Relaxed crystal structures

NaGeN (P63mc), relaxed in r2SCAN:
{"group": "P6_3mc", "cell": {"a": 3.065, "c": 10.526}, "sites": [["Na", "2a", 0, 0, 0], ["N", "2b", "1/3", "2/3", 0.1612], ["Ge", "2b", "1/3", "2/3", 0.7493]]}

Ge2ON2 (Amm2), relaxed in r2SCAN:
{"group": "Amm2", "cell": {"a": 3.07, "b": 10.531, "c": 9.499}, "sites": [["Ge", "4d", 0, 0.1483, 0], ["Ge", "4e", 0.5, 0.1585, 0.2969], ["N", "4e", 0.5, 0.1646, 0.1038], ["N", "4d", 0, 0.2324, 0.3608], ["O", "2a", 0, 0, 0.9134], ["O", "2b", 0.5, 0, 0.3534]]}

Ge2ON2 (P63/m), relaxed in r2SCAN:
{"group": "P6_3/m", "cell": {"a": 13.787, "c": 3.074}, "sites": [["Ge", "6h", 0.3143, 0.4503, 0.25], ["Ge", "6h", 0.6503, 0.1239, 0.25], ["N", "6h", 0.4517, 0.5812, 0.25], ["N", "6h", 0.7947, 0.2409, 0.25], ["O", "6h", 0.3404, 0.338, 0.25]]}

Ge2N3H (P63/m), relaxed in r2SCAN:
{"group": "P6_3/m", "cell": {"a": 14.056, "c": 3.075}, "sites": [["Ge", "6h", 0.3117, 0.4526, 0.25], ["Ge", "6h", 0.6461, 0.1233, 0.25], ["N", "6h", 0.4474, 0.5783, 0.25], ["N", "6h", 0.7898, 0.2369, 0.25], ["N", "6h", 0.3425, 0.342, 0.25], ["H", "6h", 0.279, 0.2642, 0.25]]}

Ge2N3H (P-3), relaxed in r2SCAN:
{"group": "P-3", "cell": {"a": 13.979, "c": 3.076}, "sites": [["Ge", "6g", 0.3151, 0.4541, 0.225], ["Ge", "6g", 0.6491, 0.1228, 0.2725], ["N", "6g", 0.4529, 0.5793, 0.2244], ["N", "6g", 0.7902, 0.2428, 0.2765], ["N", "6g", 0.3348, 0.3335, 0.2333], ["H", "6g", 0.2865, 0.2811, 0.4713]]}

Ge9O3N10 (P63/m), relaxed in r2SCAN:
{"group": "P6_3/m", "cell": {"a": 15.937, "c": 3.077}, "sites": [["Ge", "6h", 0.5896, 0.8843, 0.25], ["Ge", "6h", 0.615, 0.2014, 0.25], ["Ge", "6h", 0.2938, 0.9133, 0.25], ["N", "6h", 0.6727, 0.0154, 0.25], ["N", "6h", 0.4824, 0.1499, 0.25], ["N", "6h", 0.3526, 0.8385, 0.25], ["N", "2d", "2/3", "1/3", 0.25], ["O", "6h", 0.1677, 0.3359, 0.25]]}

Hg3Ge18O6N20 (P-6), relaxed in r2SCAN:
{"group": "P-6", "cell": {"a": 15.966, "c": 3.079}, "sites": [["Ge", "3j", 0.5893, 0.8844, 0], ["Ge", "3j", 0.6153, 0.2016, 0], ["Ge", "3j", 0.2943, 0.9133, 0], ["N", "3j", 0.6722, 0.0155, 0], ["N", "3j", 0.4826, 0.1494, 0], ["N", "3j", 0.3529, 0.8386, 0], ["N", "1e", "2/3", "1/3", 0], ["O", "3j", 0.1681, 0.3368, 0], ["Ge", "3k", 0.4108, 0.1156, 0.5], ["Ge", "3k", 0.385, 0.7985, 0.5], ["Ge", "3k", 0.7061, 0.0868, 0.5], ["N", "3k", 0.3271, 0.9846, 0.5], ["N", "3k", 0.5175, 0.8501, 0.5], ["N", "3k", 0.6478, 0.1619, 0.5], ["N", "1d", "1/3", "2/3", 0.5], ["O", "3k", 0.8317, 0.6634, 0.5], ["Hg", "3k", 0.1096, 0.1233, 0.5]]}

Ge9O3N10 (P21/m), relaxed in r2SCAN:
{"group": "P2_1/m", "cell": {"a": 13.837, "b": 3.077, "c": 15.916, "beta": 89.65}, "sites": [["Ge", "2e", 0.0886, 0.25, 0.3367], ["Ge", "2e", 0.1133, 0.25, 0.6487], ["Ge", "2e", 0.7999, 0.25, 0.5134], ["Ge", "2e", 0.5867, 0.25, 0.5892], ["Ge", "2e", 0.6152, 0.25, 0.8955], ["Ge", "2e", 0.2899, 0.25, 0.7682], ["Ge", "2e", 0.59, 0.25, 0.0912], ["Ge", "2e", 0.6176, 0.25, 0.3922], ["Ge", "2e", 0.2976, 0.25, 0.2641], ["N", "2e", 0.161, 0.25, 0.434], ["N", "2e", 0.9824, 0.25, 0.6662], ["N", "2e", 0.8524, 0.25, 0.4064], ["N", "2e", 0.6653, 0.25, 0.6825], ["N", "2e", 0.4817, 0.25, 0.903], ["N", "2e", 0.3499, 0.25, 0.6641], ["N", "2e", 0.6775, 0.25, 0.177], ["N", "2e", 0.4856, 0.25, 0.4087], ["N", "2e", 0.3473, 0.25, 0.1572], ["N", "2e", 0.6686, 0.25, 0.4984], ["O", "2e", 0.1713, 0.25, 0.2523], ["O", "2e", 0.1648, 0.25, 0.7495], ["O", "2e", 0.66, 0.25, -0.0015]]}

Ge2ON2 (P-62m), relaxed in r2SCAN:
{"group": "P-62m", "cell": {"a": 13.882, "c": 3.072}, "sites": [["Ge", "6j", 0.3114, 0.4493, 0], ["Ge", "6k", 0.3511, 0.8711, 0.5], ["N", "6j", 0.442, 0.5844, 0], ["N", "6k", 0.2038, 0.7641, 0.5], ["O", "3f", 0.6599, 0, 0], ["O", "3g", 0.355, 0, 0.5]]}

Ge9O3N10 (P21/m), relaxed in r2SCAN:
{"group": "P2_1/m", "cell": {"a": 25.68, "b": 3.076, "c": 7.884, "beta": 99.71}, "sites": [["Ge", "2e", 0.1148, 0.25, 0.0969], ["Ge", "2e", 0.9415, 0.25, 0.2446], ["Ge", "2e", 0.9473, 0.25, 0.6448], ["Ge", "2e", 0.2466, 0.25, 0.1413], ["Ge", "2e", 0.4246, 0.25, 0.4937], ["Ge", "2e", 0.4089, 0.25, 0.8836], ["Ge", "2e", 0.4763, 0.75, 0.2046], ["Ge", "2e", 0.2971, 0.75, 0.8502], ["Ge", "2e", 0.3124, 0.75, 0.4652], ["N", "2e", 0.0137, 0.25, 0.3177], ["N", "2e", 0.0754, 0.25, 0.8781], ["N", "2e", 0.8983, 0.25, 0.7912], ["N", "2e", 0.3518, 0.25, 0.4782], ["N", "2e", 0.2776, 0.25, 0.9472], ["N", "2e", 0.4557, 0.25, 0.0867], ["N", "2e", 0.4522, 0.25, 0.7222], ["N", "2e", 0.3697, 0.75, 0.8707], ["N", "2e", 0.4442, 0.75, 0.396], ["N", "2e", 0.2651, 0.75, 0.2622], ["O", "2e", 0.9123, 0.25, 0.4324], ["O", "2e", 0.1794, 0.25, 0.055], ["O", "2e", 0.2727, 0.75, 0.6272]]}

Ge9O3N10 (P63), relaxed in r2SCAN:
{"group": "P6_3", "cell": {"a": 11.3, "c": 5.074}, "sites": [["Ge", "6c", 0.1782, 0.1231, 0.0364], ["Ge", "6c", 0.4128, 0.4305, -0.0074], ["Ge", "6c", 0.4874, 0.2043, 0], ["N", "6c", 0.1696, 0.1174, 0.4017], ["N", "6c", 0.4172, 0.4662, 0.3459], ["O", "6c", 0.476, 0.1734, 0.3455], ["N", "6c", 0.2476, 0.8932, 0.4283], ["N", "2b", "1/3", "2/3", 0.4366]]}
